Relaxed structures: Im-3m Mo(110) on Fm-3m CaF2(110)

6 cells of Mo(110) on 2 of CaF2(110), with [1-1-1] along [001]; the film is strained by −0.5% and −0.5% in the plane and +0.4% along its normal. The learned potential PET-MAD placed the film on the substrate, for up to three pairs of terminations. DFT then relaxed up to 6 Å on each side of the interface, with the rest of the substrate held and the rest of the film rigid, and the same atoms of each slab alone.

The interface (Ca20F40Mo36), relaxed in r2SCAN+rVV10:
96
Lattice="0 5.4269 0 -7.6747 0 0 0 0 44.8" pbc="T T F"
F -7.672 1.426 6.923
F -3.835 1.426 6.923
F -7.671 4 6.931
F -3.834 4 6.931
Ca -5.753 2.713 7.111
Ca -1.916 2.713 7.111
Ca -7.673 0 8.782
Ca -3.836 0 8.782
F -5.754 1.349 8.885
F -1.917 1.349 8.885
F -5.754 4.078 8.887
F -1.916 4.078 8.887
F -7.673 1.355 10.769
F -3.836 1.355 10.769
Ca -5.755 2.713 10.804
Ca -1.918 2.713 10.804
F -7.674 4.071 10.77
F -3.836 4.071 10.77
Ca -3.837 0 12.698
Ca 0 0 12.698
F -5.756 1.357 12.698
F -1.919 1.357 12.698
F -5.756 4.07 12.698
F -1.919 4.07 12.698
F -3.837 1.357 14.617
F 0 1.357 14.617
Ca -5.756 2.713 14.617
Ca -1.919 2.713 14.617
F -3.837 4.07 14.617
F 0 4.07 14.617
Ca -3.837 0 16.536
Ca 0 0 16.536
F -5.756 1.357 16.536
F -1.919 1.357 16.536
F -5.756 4.07 16.536
F -1.919 4.07 16.536
F -3.837 1.357 18.455
F 0 1.357 18.455
Ca -5.756 2.713 18.455
Ca -1.919 2.713 18.455
F -3.837 4.07 18.455
F 0 4.07 18.455
F -1.928 4.072 20.314
Ca -3.837 5.422 20.332
Ca -7.67 0.002 20.371
F -1.883 1.349 20.406
F -5.782 1.384 20.37
F -5.762 4.084 20.398
F -3.869 1.357 22.181
F -0.179 4.022 22.24
F -3.73 4.05 22.223
Ca -1.957 2.663 22.332
Ca -5.72 2.794 22.33
F -7.597 1.379 22.392
F -5.836 4.707 23.59
Ca -3.843 0.044 24.024
Ca -0.203 5.34 24.078
F -1.985 1.308 24.235
F -2.055 4.037 24.389
F -4.87 2.081 24.524
Mo -4.772 2.187 26.686
Mo -2.164 1.333 26.833
Mo -2.134 3.975 26.754
Mo -7.274 3.078 26.926
Mo -7.266 0.37 27.012
Mo -4.759 4.827 26.991
Mo -3.446 0.38 28.995
Mo -0.909 2.196 29.019
Mo -3.445 3.072 29.022
Mo -5.994 3.939 29.048
Mo -0.906 4.894 29.043
Mo -5.998 1.27 29.072
Mo -7.29 0.363 31.277
Mo -2.174 1.269 31.271
Mo -4.721 2.164 31.275
Mo -7.292 3.079 31.284
Mo -2.176 3.982 31.262
Mo -4.723 4.882 31.28
Mo -3.452 0.361 33.508
Mo -6.01 1.265 33.508
Mo -0.893 2.169 33.508
Mo -3.452 3.074 33.508
Mo -6.01 3.978 33.508
Mo -0.893 4.883 33.508
Mo -7.288 0.362 35.739
Mo -2.171 1.266 35.739
Mo -4.729 2.171 35.739
Mo -7.288 3.075 35.739
Mo -2.171 3.979 35.739
Mo -4.729 4.884 35.739
Mo -3.451 0.36 37.876
Mo -6.009 1.264 37.876
Mo -0.892 2.169 37.876
Mo -3.451 3.073 37.876
Mo -6.009 3.978 37.876
Mo -0.892 4.882 37.876

The strained slab of Im-3m Mo(110) alone (Mo36), relaxed in r2SCAN+rVV10:
36
Lattice="0 5.4269 0 -7.6747 0 0 0 0 24" pbc="T T F"
Mo -7.394 0.246 6.495
Mo -2.277 1.151 6.495
Mo -4.836 2.055 6.495
Mo -7.394 2.96 6.495
Mo -2.277 3.864 6.495
Mo -4.836 4.769 6.495
Mo -3.556 0.247 8.63
Mo -6.114 1.151 8.63
Mo -0.998 2.056 8.63
Mo -3.556 2.96 8.63
Mo -6.114 3.865 8.63
Mo -0.998 4.769 8.63
Mo -7.393 0.247 10.872
Mo -2.276 1.151 10.872
Mo -4.835 2.056 10.872
Mo -7.393 2.96 10.872
Mo -2.276 3.865 10.872
Mo -4.835 4.769 10.872
Mo -3.556 0.247 13.109
Mo -6.114 1.151 13.109
Mo -0.998 2.056 13.109
Mo -3.556 2.96 13.109
Mo -6.114 3.865 13.109
Mo -0.998 4.769 13.109
Mo -7.392 0.248 15.341
Mo -2.276 1.152 15.341
Mo -4.834 2.057 15.341
Mo -7.392 2.961 15.341
Mo -2.276 3.866 15.341
Mo -4.834 4.77 15.341
Mo -3.555 0.246 17.477
Mo -6.113 1.151 17.477
Mo -0.997 2.055 17.477
Mo -3.555 2.96 17.477
Mo -6.113 3.864 17.477
Mo -0.997 4.769 17.477
